Relaxed structures from a DFT study of these cases:
- Al vacancy in Al6Re (Cmcm)
- interstitial Al in Al6Re (Cmcm)
- interstitial Re in Al6Re (Cmcm)
- Re vacancy in Al6Re (Cmcm)
- Al on Re's site in Al6Re (Cmcm)
- Re on Al's site in Al6Re (Cmcm)

They can include metastable forms and reference structures, such as a clean host or a free molecule. Learned potentials proposed many of the starting structures, and made any amorphous part.

A periodic cell (Al193Re32), relaxed in r2SCAN:
225
Lattice="0 13.1501 -8.9985 0 13.1501 8.9985 15.1758 0 8.9985" pbc="T T T"
Al -0.001 12.294 -8.016
Al 1.402 14.475 -6.859
Al 1.338 9.752 -4.514
Al 2.421 13.176 -4.527
Al 5.108 13.186 -4.486
Al 1.428 16.816 -4.448
Al 3.84 10.771 -3.627
Al 7.599 14.019 -3.596
Al 3.928 17.388 -3.621
Al 0.005 20.636 -3.607
Al 1.376 5.181 -2.25
Al 2.424 8.461 -2.25
Al 5.16 8.503 -2.25
Al 1.547 11.375 -2.25
Al 6.196 11.815 -2.25
Al 8.958 11.779 -2.25
Re 3.671 12.927 -2.25
Al 0.72 13.691 -2.25
Al 5.236 15.033 -2.25
Al 2.625 15.376 -2.25
Re 0.051 16.146 -2.25
Re 7.607 16.162 -2.25
Al 1.386 18.445 -2.25
Re 3.832 19.492 -2.25
Re 0 22.756 -2.25
Al 3.84 10.771 -0.873
Al 7.599 14.019 -0.903
Al 3.928 17.388 -0.878
Al 0.005 20.636 -0.892
Al 1.428 16.816 -0.051
Al 1.332 3.244 0.009
Al 2.455 6.57 0.001
Al 5.123 6.559 0.003
Al 1.338 9.752 0.014
Al 6.259 9.882 -0.005
Al 8.919 9.862 0.003
Al 10.042 13.126 0
Al 12.702 13.101 -0.006
Al 2.421 13.176 0.028
Al 5.108 13.186 -0.013
Al 6.277 16.404 0.011
Al 8.928 16.463 0.003
Al 2.468 19.684 0.003
Al 5.142 19.806 0.001
Al 1.33 23.06 0.006
Al 3.808 2.406 0.9
Al 0.004 5.608 0.866
Al 7.594 5.708 0.901
Al 3.806 8.97 0.886
Al 11.392 8.996 0.916
Al 7.571 12.281 0.911
Al 11.366 15.549 0.892
Al 3.768 15.585 0.894
Al 7.584 18.86 0.902
Al 3.78 22.156 0.925
Al 0.003 18.938 0.988
Al 13.758 14.467 2.124
Re 7.589 3.572 2.249
Al 2.444 4.64 2.177
Al 6.217 7.944 2.23
Re 7.583 10.144 2.247
Al 2.412 11.24 2.196
Al 5.161 11.226 2.249
Re 3.805 13.433 2.243
Re 11.361 13.428 2.248
Al 5.176 17.811 2.219
Al 12.736 17.788 2.169
Re 3.791 20.002 2.249
Al 1.38 21.095 2.232
Al 8.96 21.095 2.24
Re 3.805 0.283 2.256
Al 5.176 4.661 2.28
Re 3.791 6.852 2.251
Re 11.39 6.852 2.25
Al 1.38 7.944 2.267
Al 8.96 7.945 2.259
Re 15.173 10.133 2.267
Al 10.008 11.22 2.25
Al 12.756 11.239 2.294
Al 6.218 14.523 2.254
Al 8.96 14.523 2.261
Re 7.589 16.722 2.25
Al 2.444 17.79 2.323
Al 10.005 17.807 2.271
Al 6.217 21.094 2.269
Al 2.412 24.39 2.304
Al 5.161 24.376 2.25
Al 1.402 14.475 2.36
Al 0.003 5.788 3.511
Al -0.001 12.294 3.517
Al 3.768 2.435 3.605
Al 7.584 5.71 3.597
Al 3.78 9.006 3.574
Al 11.367 8.987 3.604
Al 7.596 12.277 3.6
Al 3.808 15.556 3.599
Al 11.431 15.581 3.59
Al 0.004 18.758 3.633
Al 7.594 18.858 3.599
Al 3.806 22.12 3.613
Al 15.165 12.186 3.814
Al 15.108 14.691 4.447
Al 6.277 3.254 4.488
Al 8.928 3.313 4.496
Al 2.468 6.533 4.496
Al 12.717 6.544 4.497
Al 10.052 6.563 4.494
Al 5.142 6.656 4.498
Al 13.835 9.808 4.508
Al 1.33 9.91 4.494
Al 6.259 9.852 4.494
Al 8.925 9.882 4.503
Al 2.471 13.107 4.501
Al 5.133 13.14 4.499
Al 10.067 13.159 4.509
Al 12.739 13.158 4.494
Al 1.332 16.395 4.491
Al 8.912 16.413 4.496
Al 6.253 16.456 4.498
Al 2.455 19.721 4.498
Al 5.123 19.709 4.496
Al 12.713 19.679 4.496
Al 10.047 19.761 4.499
Al 6.259 23.032 4.504
Al 8.919 23.012 4.496
Al 13.756 16.839 4.571
Al 11.392 4.154 5.4
Al 15.167 7.377 5.4
Al 7.61 7.464 5.4
Al 3.805 10.726 5.408
Al 11.398 10.741 5.407
Al 7.597 14.024 5.405
Al 3.785 17.305 5.401
Al 11.291 17.322 5.423
Al 7.576 20.611 5.402
Al 11.376 23.87 5.41
Al 10.019 1.917 6.749
Al 12.754 1.904 6.749
Al 6.264 5.247 6.749
Al 8.976 5.21 6.749
Al 13.798 5.175 6.749
Re 11.381 6.284 6.749
Al 2.412 8.504 6.749
Al 5.178 8.525 6.749
Al 10.016 8.502 6.749
Al 12.733 8.468 6.749
Re 15.146 9.474 6.749
Re 7.599 9.595 6.749
Al 1.37 11.789 6.749
Al 6.226 11.788 6.749
Al 8.978 11.795 6.749
Al 13.887 11.769 6.749
Re 3.796 12.868 6.749
Re 11.429 12.879 6.749
Al 12.862 15.029 6.749
Al 2.425 15.057 6.749
Al 5.166 15.069 6.749
Al 10.04 15.071 6.749
Re 0.001 16.135 6.749
Re 7.579 16.163 6.749
Al 6.207 18.359 6.749
Al 8.928 18.384 6.749
Al 13.824 18.453 6.749
Re 3.793 19.437 6.749
Re 11.358 19.47 6.749
Al 12.768 21.641 6.749
Al 10.002 21.659 6.749
Re 7.577 22.746 6.749
Re 11.381 26.014 6.749
Al 11.392 4.154 8.097
Al 15.167 7.377 8.097
Al 7.61 7.464 8.098
Al 3.805 10.726 8.09
Al 11.398 10.741 8.091
Al 7.597 14.024 8.092
Al 3.785 17.305 8.097
Al 11.291 17.322 8.075
Al 7.576 20.611 8.096
Al 11.376 23.87 8.088
Al 13.756 16.839 8.927
Al 13.843 3.249 9.005
Al 12.717 6.544 9.001
Al 10.052 6.563 9.003
Al 13.835 9.808 8.99
Al 6.259 9.852 9.004
Al 8.925 9.882 8.995
Al 2.471 13.107 8.997
Al 5.133 13.14 8.998
Al 10.067 13.159 8.988
Al 12.739 13.158 9.004
Al 8.912 16.413 9.002
Al 6.253 16.456 8.999
Al 12.713 19.679 9.002
Al 10.047 19.761 8.998
Al 13.847 23.055 9.004
Al 15.108 14.691 9.051
Al 15.165 12.186 9.684
Al 11.367 8.987 9.894
Al 7.596 12.277 9.897
Al 11.431 15.581 9.907
Re 11.39 6.852 11.247
Al 13.797 7.947 11.248
Re 15.173 10.133 11.231
Al 10.008 11.22 11.248
Al 12.756 11.239 11.204
Re 11.361 13.428 11.25
Al 6.218 14.523 11.244
Al 8.96 14.523 11.237
Re 15.173 16.66 11.162
Al 10.005 17.807 11.226
Al 13.797 21.097 11.248
Re 15.173 3.51 11.334
Re 7.583 10.144 11.25
Al 12.736 17.788 11.329
Al 13.758 14.467 11.374
Al 11.392 8.996 12.582
Al 7.571 12.281 12.587
Al 11.366 15.549 12.606
Al 13.847 9.905 13.492
Al 10.042 13.126 13.498
Al 12.702 13.101 13.504
Al 13.843 16.399 13.492
Al 15.174 13.997 14.389
Al 13.808 11.788 15.747
Al 15.174 13.997 17.106

A periodic cell (Al193Re32), relaxed in r2SCAN:
225
Lattice="0 13.1501 -8.9985 0 13.1501 8.9985 15.1758 0 8.9985" pbc="T T T"
Al 1.48 14.559 -6.75
Al 2.373 12.748 -4.572
Al 5.221 12.771 -4.551
Al 1.33 9.909 -4.497
Al 1.355 16.429 -4.495
Al 3.725 14.896 -4.448
Al 3.781 17.401 -3.815
Al 0.009 7.441 -3.584
Al 0.048 14.006 -3.591
Al 7.561 14.002 -3.606
Al 3.795 10.649 -3.512
Al 2.414 8.49 -2.251
Al 5.173 8.493 -2.268
Al 8.969 11.776 -2.281
Re 3.79 12.927 -2.336
Re 7.598 16.154 -2.257
Al 1.373 18.348 -2.295
Re 3.79 19.454 -2.268
Re 0.007 22.735 -2.251
Al 1.373 5.198 -2.206
Re 0.007 9.585 -2.25
Al 1.353 11.799 -2.17
Al 6.237 11.797 -2.178
Al 2.375 15.12 -2.125
Al 5.195 15.112 -2.14
Al 3.792 17.294 -0.983
Al 3.796 10.829 -0.867
Al 7.601 14.031 -0.901
Al 0.009 20.591 -0.917
Al 1.355 3.279 -0.006
Al 2.452 6.629 0.008
Al 5.131 6.685 -0.015
Al 1.334 9.893 -0.003
Al 6.247 9.866 -0.002
Al 8.916 9.878 -0.004
Al 10.046 13.131 -0.002
Al 2.46 13.188 -0.007
Al 5.124 13.193 -0.01
Al 12.705 13.175 -0.005
Al 8.925 16.447 -0.001
Al 1.319 16.486 0.005
Al 6.263 16.48 0.001
Al 2.464 19.682 -0.006
Al 5.123 19.677 -0.006
Al 1.33 23.059 -0.004
Al 0.015 5.695 0.907
Al 7.633 5.666 0.872
Al 11.369 8.976 0.902
Al 3.784 9.06 0.9
Al 0.009 12.283 0.9
Al 7.577 12.282 0.9
Al 15.084 12.266 0.922
Al 3.791 15.59 0.89
Al 11.39 15.563 0.905
Al 7.598 18.861 0.908
Al 3.798 22.101 0.891
Re 3.844 0.291 2.249
Al 4.513 2.746 2.248
Re 7.463 3.51 2.249
Re 0.046 3.558 2.249
Al 2.504 4.668 2.249
Al 5.34 5.062 2.249
Re 11.37 6.841 2.249
Re 3.763 6.963 2.249
Al 8.953 7.934 2.249
Al 1.35 7.969 2.249
Al 6.217 7.976 2.249
Re 15.151 10.117 2.249
Re 7.586 10.151 2.249
Al 10 11.228 2.249
Al 12.72 11.203 2.249
Al 2.415 11.262 2.249
Al 5.169 11.256 2.249
Re 11.372 13.424 2.249
Re 3.794 13.453 2.249
Al 1.371 14.533 2.249
Al 6.218 14.53 2.249
Al 8.959 14.519 2.249
Al 13.832 14.516 2.249
Re 7.589 16.719 2.249
Al 2.425 17.8 2.249
Al 5.163 17.798 2.249
Al 10.019 17.799 2.249
Al 12.771 17.792 2.249
Re 3.793 19.982 2.249
Al 1.385 21.096 2.249
Al 6.205 21.083 2.249
Al 8.971 21.062 2.249
Al 2.441 24.284 2.249
Al 5.179 24.292 2.249
Al 0.015 5.696 3.591
Al 7.633 5.666 3.626
Al 11.369 8.976 3.596
Al 3.784 9.06 3.597
Al 0.009 12.283 3.597
Al 7.577 12.282 3.597
Al 15.084 12.266 3.575
Al 3.791 15.59 3.607
Al 11.39 15.563 3.592
Al 7.598 18.861 3.589
Al 3.798 22.101 3.606
Al 6.214 3.261 4.527
Al 8.901 3.251 4.485
Al 2.452 6.629 4.49
Al 10.052 6.555 4.494
Al 12.712 6.575 4.501
Al 5.131 6.685 4.513
Al 13.84 9.826 4.498
Al 1.334 9.892 4.5
Al 6.247 9.866 4.499
Al 8.916 9.878 4.501
Al 10.046 13.131 4.499
Al 2.46 13.188 4.504
Al 5.124 13.193 4.507
Al 12.705 13.175 4.502
Al 8.925 16.447 4.498
Al 13.86 16.428 4.488
Al 1.319 16.486 4.493
Al 6.263 16.48 4.497
Al 2.464 19.682 4.504
Al 5.123 19.677 4.504
Al 10.051 19.735 4.504
Al 12.718 19.705 4.495
Al 8.935 22.931 4.5
Al 6.261 23.054 4.502
Al 11.363 4.156 5.41
Al 7.598 7.467 5.385
Al 11.387 10.729 5.399
Al 3.796 10.829 5.364
Al 7.601 14.032 5.398
Al 11.389 17.311 5.397
Al 7.573 20.581 5.424
Al 15.16 20.6 5.394
Al 11.377 23.877 5.401
Al 3.792 17.294 5.481
Al 2.375 15.12 6.622
Al 5.195 15.112 6.638
Al 6.204 5.197 6.694
Al 8.954 5.211 6.747
Al 13.801 5.217 6.749
Re 11.376 6.293 6.746
Al 2.414 8.49 6.748
Al 10.01 8.493 6.729
Re 7.583 9.585 6.749
Al 1.353 11.799 6.667
Al 6.237 11.797 6.675
Al 13.798 11.78 6.726
Re 11.382 12.865 6.747
Al 10.011 15.065 6.743
Al 12.752 15.064 6.736
Re 15.153 16.159 6.75
Al 8.954 18.361 6.749
Al 13.801 18.367 6.747
Al 12.753 21.642 6.738
Re 7.583 22.735 6.747
Re 11.382 26.016 6.749
Al 10.011 1.914 6.753
Al 12.752 1.914 6.759
Al 5.173 8.493 6.766
Al 12.753 8.492 6.758
Al 8.969 11.776 6.778
Re 3.79 12.927 6.834
Re 7.598 16.154 6.754
Al 6.204 18.348 6.802
Re 11.376 19.443 6.75
Re 3.79 19.455 6.765
Al 10.01 21.643 6.768
Al 3.796 10.649 8.009
Al 11.389 4.161 8.099
Al 7.573 7.431 8.072
Al 15.16 7.45 8.102
Al 11.377 10.727 8.095
Al 0.048 14.006 8.089
Al 7.561 14.002 8.103
Al 15.159 14.039 8.106
Al 11.363 17.307 8.086
Al 7.598 20.617 8.111
Al 11.387 23.879 8.097
Al 3.782 17.401 8.312
Al 3.724 14.896 8.945
Al 13.86 3.278 9.008
Al 10.051 6.585 8.992
Al 12.718 6.556 9.001
Al 8.935 9.781 8.996
Al 6.261 9.904 8.994
Al 13.845 9.874 8.993
Al 5.221 12.771 9.048
Al 12.721 13.124 8.995
Al 10.07 13.183 8.987
Al 6.214 16.41 8.969
Al 8.901 16.401 9.011
Al 13.835 16.461 8.998
Al 10.052 19.705 9.002
Al 12.712 19.725 8.995
Al 13.84 22.976 8.998
Al 2.373 12.748 9.07
Al 11.403 8.973 9.898
Al 7.72 12.199 9.876
Al 11.392 15.568 9.901
Al 15.168 18.867 9.908
Re 11.392 6.842 11.247
Al 13.809 7.935 11.247
Re 7.624 10.095 11.247
Re 15.174 10.153 11.247
Al 10.056 11.19 11.247
Al 12.769 11.227 11.247
Re 11.4 13.425 11.247
Al 6.418 14.211 11.248
Al 13.811 14.521 11.247
Al 9.029 14.555 11.247
Re 15.174 16.724 11.247
Al 9.988 17.773 11.247
Al 12.751 17.808 11.247
Al 13.795 21.078 11.247
Al 11.403 8.973 12.596
Al 7.721 12.199 12.619
Al 11.392 15.568 12.594
Al 15.169 18.867 12.586
Al 13.845 9.874 13.502
Al 12.721 13.124 13.5
Al 10.07 13.183 13.508
Al 13.835 16.461 13.497
Al 15.159 14.039 14.388
Re 15.154 16.159 15.745
Al 13.798 11.78 15.768

A periodic cell (Al192Re33), relaxed in r2SCAN:
225
Lattice="0 13.1501 -8.9985 0 13.1501 8.9985 15.1758 0 8.9985" pbc="T T T"
Al 1.436 14.535 -6.911
Al 0.003 12.309 -5.428
Al 1.321 9.816 -4.503
Al 2.421 13.167 -4.537
Al 5.179 13.17 -4.532
Al 1.415 16.223 -4.498
Re 3.794 15.285 -3.943
Al 3.794 10.768 -3.657
Al 7.712 13.948 -3.511
Al 1.349 18.371 -2.392
Al 1.379 5.205 -2.271
Al 2.425 8.498 -2.273
Al 5.159 8.504 -2.296
Re 0.005 9.582 -2.251
Al 1.362 11.783 -2.255
Re 3.793 12.855 -2.259
Re 3.795 19.476 -2.296
Al 6.226 11.781 -2.25
Al 8.983 11.762 -2.204
Re 7.676 16.151 -2.244
Al 2.19 14.915 -2.06
Al 5.389 14.917 -2.059
Al 3.791 17.062 -1.537
Al 3.796 10.691 -0.978
Al 0.007 7.44 -0.91
Al 0.026 20.59 -0.92
Al 7.663 14.063 -0.812
Al 1.327 16.557 -0.057
Al 6.261 16.552 -0.053
Al 1.345 3.318 -0.041
Al 2.45 6.607 -0.017
Al 5.132 6.662 -0.041
Al 8.923 9.84 0.007
Al 1.333 9.876 -0.002
Al 6.249 9.851 -0.001
Al 2.463 13.074 0.008
Al 5.121 13.079 0.009
Al 10.079 13.117 0.014
Al 12.722 13.193 0.003
Al 8.946 16.469 0.006
Al 2.476 19.61 -0.04
Al 5.111 19.613 -0.038
Al 1.332 23.107 0.008
Al 3.793 15.578 0.738
Al 7.646 5.701 0.912
Al 3.784 9.013 0.892
Al 11.374 8.992 0.933
Al 7.59 12.237 0.887
Al 15.094 12.268 0.914
Al 11.397 15.57 0.917
Al 7.61 18.881 0.916
Al 3.793 22.116 0.872
Al 5.276 4.894 2.042
Al 2.418 4.707 2.085
Re 3.813 0.275 2.231
Re 0.044 3.552 2.248
Al 1.343 7.946 2.2
Al 6.234 7.944 2.2
Re 3.793 13.449 2.234
Al 1.38 14.526 2.193
Al 6.21 14.523 2.197
Al 8.956 14.511 2.242
Re 0.006 16.717 2.221
Re 7.583 16.715 2.223
Re 3.794 19.986 2.216
Al 1.38 21.087 2.192
Al 6.21 21.082 2.192
Re 7.509 3.537 2.257
Re 11.377 6.846 2.254
Re 3.776 6.901 2.291
Al 8.962 7.931 2.295
Re 7.588 10.135 2.259
Re 15.17 10.136 2.267
Al 10.005 11.224 2.255
Al 12.739 11.213 2.253
Al 2.411 11.254 2.281
Al 5.174 11.25 2.274
Re 11.377 13.425 2.255
Al 13.822 14.513 2.262
Al 2.425 17.801 2.263
Al 5.163 17.8 2.262
Al 10.021 17.797 2.252
Al 12.777 17.795 2.253
Al 8.965 21.085 2.288
Al 2.432 24.344 2.331
Al 5.168 24.345 2.324
Al 4.135 2.712 2.673
Al 3.794 9.094 3.533
Al 3.794 15.623 3.509
Al 11.38 8.966 3.627
Al 0.022 12.284 3.591
Al 7.565 12.285 3.587
Al 11.393 15.561 3.603
Al 0.007 18.842 3.596
Al 7.583 18.84 3.596
Al 3.799 22.109 3.579
Al 0.093 5.64 3.664
Al 7.531 5.645 3.662
Al 8.892 3.296 4.488
Al 10.053 6.519 4.49
Al 12.715 6.556 4.499
Al 2.416 6.885 4.534
Al 5.169 6.873 4.528
Al 1.335 9.828 4.506
Al 6.251 9.826 4.504
Al 8.917 9.904 4.511
Al 13.837 9.886 4.508
Al 10.034 13.134 4.5
Al 12.689 13.1 4.5
Al 2.464 13.226 4.494
Al 5.122 13.225 4.495
Al 1.332 16.428 4.472
Al 6.256 16.429 4.473
Al 8.92 16.445 4.482
Al 13.878 16.449 4.485
Al 2.463 19.719 4.477
Al 5.125 19.711 4.476
Al 10.049 19.706 4.5
Al 12.713 19.674 4.492
Al 6.271 22.976 4.493
Al 8.93 23.033 4.507
Al 6.195 3.068 4.551
Al 3.774 4.613 4.782
Al 3.793 10.832 5.339
Al 11.379 4.148 5.42
Al 15.167 7.443 5.4
Al 7.659 7.48 5.384
Al 11.377 10.725 5.42
Al 7.593 14.021 5.405
Al 3.792 17.283 5.445
Al 11.386 17.298 5.415
Al 7.595 20.595 5.396
Al 15.099 20.629 5.384
Al 11.388 23.875 5.421
Al 15.056 13.957 5.486
Al 6.239 5.221 6.624
Al 13.809 5.213 6.749
Re 11.392 6.295 6.75
Al 10.017 8.493 6.737
Al 12.757 8.497 6.74
Al 1.36 11.798 6.659
Al 6.229 11.796 6.663
Al 2.4 15.115 6.69
Al 5.18 15.116 6.69
Al 9.99 15.065 6.744
Re 7.59 16.161 6.735
Re 15.088 16.154 6.75
Al 6.206 18.353 6.735
Al 8.951 18.36 6.749
Re 3.793 19.455 6.728
Al 10.007 21.648 6.736
Al 12.747 21.643 6.746
Re 7.584 22.734 6.745
Al 10.058 1.919 6.768
Al 12.772 1.913 6.753
Al 8.98 5.223 6.765
Al 2.405 8.509 6.813
Al 5.181 8.51 6.808
Re 7.594 9.593 6.759
Al 8.955 11.788 6.798
Al 13.78 11.763 6.791
Re 3.792 12.918 6.802
Re 11.355 12.862 6.76
Al 12.706 15.071 6.763
Al 13.783 18.376 6.758
Re 11.367 19.445 6.751
Re 15.169 22.746 6.762
Re 11.406 26.011 6.76
Al 3.789 10.653 7.989
Al 11.407 4.17 8.113
Al 7.559 7.436 8.076
Al 11.361 10.724 8.111
Al 0.061 14.028 8.105
Al 7.522 14.031 8.111
Al 11.348 17.318 8.107
Al 7.583 20.596 8.083
Al 11.4 23.874 8.111
Al 15.096 14.067 8.187
Al 3.798 17.418 8.26
Al 13.863 3.268 9.007
Al 10.054 6.602 8.999
Al 12.718 6.588 9.005
Al 8.922 9.777 9.013
Al 13.839 9.845 9.004
Al 6.253 9.946 9.003
Al 2.401 12.793 9.041
Al 5.18 12.785 9.026
Al 12.685 13.112 9.011
Al 10.044 13.209 8.997
Al 6.225 16.442 8.965
Al 8.895 16.402 9.011
Al 13.819 16.479 8.999
Al 10.053 19.743 9.004
Al 12.711 19.742 8.999
Al 13.847 22.96 9.016
Al 3.773 15.003 9.111
Al 15.153 5.718 9.938
Al 11.396 8.991 9.931
Al 7.693 12.22 9.865
Al 15.17 12.244 9.89
Al 11.378 15.575 9.916
Al 15.157 18.886 9.916
Al 6.303 14.379 11.01
Al 10.03 11.208 11.246
Al 13.81 14.513 11.238
Al 9.984 17.786 11.249
Re 11.388 6.847 11.254
Al 13.801 7.932 11.296
Re 7.599 10.128 11.263
Re 15.172 10.138 11.258
Al 12.759 11.224 11.255
Re 11.389 13.426 11.253
Al 8.986 14.535 11.275
Al 12.746 17.801 11.252
Al 13.8 21.091 11.282
Al 11.384 8.966 12.627
Al 7.597 12.304 12.555
Al 11.38 15.562 12.606
Al 13.845 9.903 13.511
Al 10.076 13.097 13.501
Al 12.729 13.133 13.5
Al 13.844 16.449 13.479
Al 15.167 14.022 14.402
Re 15.168 16.162 15.73
Al 13.809 11.791 15.787

A periodic cell (Al192Re33), relaxed in r2SCAN:
225
Lattice="0 13.1501 -8.9985 0 13.1501 8.9985 15.1758 0 8.9985" pbc="T T T"
Al 1.738 14.795 -6.532
Al 2.442 12.932 -4.571
Al 5.206 13.105 -4.566
Al 1.328 9.888 -4.498
Al 1.389 16.426 -4.411
Re 3.678 15.161 -4.282
Al 0.003 7.44 -3.587
Al 3.83 10.73 -3.604
Al 0.016 14.023 -3.581
Al 7.653 13.948 -3.539
Al 3.78 17.427 -3.507
Al 2.424 8.498 -2.271
Al 5.162 8.501 -2.296
Re 0.009 9.586 -2.256
Re 3.787 12.881 -2.29
Al 1.373 5.196 -2.215
Al 1.365 11.788 -2.239
Al 6.214 11.788 -2.248
Al 8.968 11.773 -2.216
Al 5.183 15.097 -2.168
Re 7.607 16.146 -2.242
Al 1.346 18.389 -2.2
Re 3.798 19.499 -2.223
Al 2.35 15.115 -2.104
Al 3.796 10.727 -0.949
Al 7.591 14.03 -0.879
Al 3.779 17.525 -0.657
Al 5.128 6.716 -0.052
Al 1.361 3.285 0.005
Al 2.452 6.625 -0.006
Al 6.243 9.839 -0.004
Al 8.913 9.842 0.001
Al 1.334 9.877 -0.003
Al 2.46 13.108 -0.014
Al 5.114 13.108 -0.018
Al 10.056 13.159 0.005
Al 12.71 13.153 0.006
Al 8.937 16.426 0.005
Al 1.297 16.482 0.005
Al 6.268 16.475 -0.016
Al 2.439 19.84 0.007
Al 5.148 19.822 0.006
Al 1.329 23.034 -0.001
Al 3.786 15.481 0.76
Al 0.019 5.703 0.917
Al 7.657 5.679 0.887
Al 11.378 8.983 0.916
Al 3.779 9.052 0.926
Al 0.001 12.284 0.909
Al 7.588 12.259 0.889
Al 15.106 12.275 0.931
Al 11.422 15.566 0.922
Al 7.6 18.864 0.9
Al 3.801 22.176 0.95
Al 5.325 5.023 2.055
Re 3.864 0.24 2.174
Al 2.506 4.644 2.239
Al 1.349 7.955 2.248
Al 6.215 7.956 2.236
Re 7.586 10.141 2.25
Al 10.007 11.228 2.238
Re 3.791 13.443 2.241
Al 1.371 14.526 2.237
Al 6.217 14.519 2.214
Re -0.001 16.719 2.249
Re 7.587 16.714 2.232
Al 2.43 17.801 2.186
Al 5.157 17.8 2.185
Al 10.022 17.797 2.242
Re 7.448 3.509 2.257
Re 0.052 3.571 2.265
Re 11.366 6.843 2.255
Re 3.759 6.922 2.263
Al 8.949 7.926 2.279
Re 15.167 10.122 2.255
Al 5.165 11.242 2.264
Al 12.739 11.215 2.264
Al 2.415 11.251 2.268
Re 11.381 13.424 2.252
Al 8.967 14.515 2.255
Al 13.907 14.486 2.252
Al 12.778 17.797 2.264
Re 3.792 20.005 2.252
Al 1.37 21.091 2.271
Al 6.22 21.079 2.261
Al 8.973 21.068 2.272
Al 2.436 24.333 2.275
Al 5.194 24.328 2.312
Al 4.522 2.7 2.481
Al 3.795 15.632 3.521
Al 7.56 5.634 3.65
Al 0.038 5.689 3.613
Al 3.778 9.028 3.606
Al 11.371 8.975 3.606
Al 0.008 12.278 3.604
Al 7.572 12.287 3.584
Al 15.155 12.288 3.574
Al 11.41 15.556 3.6
Al 7.589 18.847 3.586
Al 3.794 22.099 3.628
Al 8.858 3.274 4.493
Al 10.041 6.527 4.493
Al 2.452 6.616 4.516
Al 12.708 6.57 4.504
Al 5.118 6.688 4.515
Al 1.322 9.886 4.498
Al 6.254 9.852 4.489
Al 8.92 9.898 4.499
Al 13.843 9.852 4.499
Al 10.049 13.123 4.497
Al 2.461 13.22 4.499
Al 5.126 13.228 4.495
Al 12.714 13.152 4.497
Al 8.927 16.45 4.485
Al 13.88 16.436 4.498
Al 1.332 16.463 4.489
Al 6.258 16.451 4.474
Al 2.462 19.669 4.492
Al 5.125 19.679 4.488
Al 10.055 19.709 4.5
Al 12.719 19.717 4.502
Al 6.284 22.995 4.49
Al 8.936 23.023 4.501
Al 6.151 3.034 4.553
Al 3.799 10.848 5.314
Al 11.364 4.152 5.416
Al 7.603 7.47 5.366
Al 11.391 10.726 5.407
Al 7.605 14.025 5.398
Al 11.391 17.308 5.397
Al 7.591 20.592 5.4
Al 15.161 20.606 5.404
Al 11.385 23.871 5.418
Al 3.791 17.264 5.473
Al 10.024 1.914 6.746
Al 2.401 8.514 6.718
Al 5.179 8.525 6.734
Al 10.018 8.49 6.709
Re 7.597 9.585 6.739
Al 1.358 11.798 6.664
Al 6.237 11.79 6.659
Al 13.796 11.779 6.746
Al 2.386 15.11 6.688
Al 5.19 15.113 6.659
Al 10.004 15.063 6.735
Al 12.734 15.064 6.741
Re 7.601 16.16 6.736
Re 3.791 19.45 6.733
Al 10.005 21.646 6.739
Re 7.583 22.739 6.738
Re 15.167 22.745 6.745
Al 12.757 1.909 6.773
Al 6.221 5.213 6.752
Al 8.962 5.201 6.755
Al 13.804 5.211 6.754
Re 11.378 6.288 6.751
Al 12.757 8.492 6.757
Al 8.966 11.784 6.806
Re 3.795 12.918 6.795
Re 11.375 12.863 6.751
Re 15.116 16.17 6.786
Al 6.207 18.349 6.759
Al 8.954 18.359 6.751
Al 13.78 18.372 6.75
Re 11.369 19.443 6.756
Al 12.746 21.645 6.753
Re 11.384 26.012 6.753
Al 3.763 10.635 7.968
Al 11.392 4.157 8.109
Al 7.589 7.431 8.056
Al 15.173 7.449 8.099
Al 11.369 10.728 8.103
Al 0.027 13.989 8.076
Al 7.526 14.027 8.108
Al 15.148 14.02 8.097
Al 11.348 17.299 8.087
Al 7.586 20.606 8.087
Al 15.154 20.619 8.1
Al 11.378 23.882 8.108
Al 3.792 17.41 8.275
Al 13.877 3.274 9.023
Al 10.056 6.6 8.998
Al 12.721 6.557 9.004
Al 8.937 9.739 8.997
Al 6.249 9.888 8.987
Al 13.846 9.875 8.992
Al 5.186 12.723 8.997
Al 2.383 12.814 9.046
Al 12.707 13.12 9.003
Al 10.062 13.218 8.986
Al 3.8 14.954 9.038
Al 6.213 16.428 8.955
Al 8.891 16.388 9.014
Al 13.813 16.459 9.019
Al 10.051 19.73 9.004
Al 12.703 19.71 9.008
Al 13.839 23.019 9.004
Al 7.73 12.14 9.778
Al 11.409 8.978 9.908
Al 11.375 15.586 9.929
Al 15.17 18.867 9.908
Al 6.409 14.234 10.927
Re 7.615 10.104 11.249
Re 15.172 10.149 11.249
Al 10.039 11.201 11.229
Re 11.396 6.846 11.253
Al 13.807 7.938 11.253
Al 12.76 11.227 11.254
Re 11.388 13.428 11.251
Al 9.011 14.547 11.282
Al 13.802 14.518 11.255
Al 9.974 17.774 11.257
Al 12.745 17.805 11.267
Al 13.792 21.086 11.253
Al 7.631 12.286 12.518
Al 11.383 8.979 12.604
Al 11.37 15.555 12.619
Al 15.17 18.858 12.589
Al 13.838 9.867 13.5
Al 10.061 13.103 13.501
Al 12.715 13.135 13.504
Al 13.839 16.451 13.502
Al 15.163 14.041 14.387
Al 13.796 11.789 15.767
Re 15.159 16.156 15.752
